Crystal record: Tl5Cl4I (P4/mmm)

This crystal was modelled from Cs5Cl4I (P4/mmm; itself a randomly generated crystal) by replacing Cs by Tl.

PBE: plane-wave DFT (GPAW), gave the structure
G0W0@PBE: many-body GW (VASP), at the PBE geometry
PET-OMAD-S: machine-learned potential, relaxed for itself

Computing times, on virtual CPUs of a shared server
Method | k-points | One run
PBE (GPAW) | 2×2×6 | 1.7 min on 2 CPUs
TPSS (VASP) | 2×2×6 | not given
HSE03 (VASP) | 1×1×3 | not given
G0W0@PBE (VASP) | 1×1×3 | not given
PET-OMAD-S | n/a | under 1 s on 1 CPU
One run is the wall time to compute the 10-atom cell from scratch, at fixed geometry with those k-points, plus any analysis of its bands, orbitals and charges, which differs between methods.

A machine-learned potential finds that this structure, once disturbed, distorts and gains at least 66 meV per atom. The G0W0@PBE k-mesh misses a band edge, which was reached by a step of 0.82 eV along the PBE bands. Spin-orbit coupling is left out of the properties listed below, though the crystal holds I and Tl. The formation energy's elemental references include the I2 molecule.

The crystal is tetragonal (P4/mmm). Its primitive cell in POSCAR format:
Tl5Cl4I
1.0
9.3522 0 0
0 9.3522 0
0 0 4.0551
Cl I Tl
4 1 5
Direct
0.698 0 0
0.302 0 0
0 0.302 0
0 0.698 0
0.5 0.5 0
0 0 0.5
0.5 0.1806 0.5
0.1806 0.5 0.5
0.8194 0.5 0.5
0.5 0.8194 0.5

Property | PBE | G0W0@PBE | PET-OMAD-S
Band gap (eV) | 2.16 | 3.44 | n/a
Formation energy (eV/atom) | −0.897 | n/a | −0.838
Volume per atom (Å³) | 35.47 | n/a | 32.10
Harmonic-mean hole mass (m_e) | 0.77 | n/a | n/a
Highest TO phonon at Γ (cm⁻¹) | 160 | n/a | 170

In PBE the gap is indirect; the valence edge is mainly Tl s, I p and Cl p; the conduction edge is mainly Tl p.

At 0 K, PBE finds a vibration that is very soft or unstable.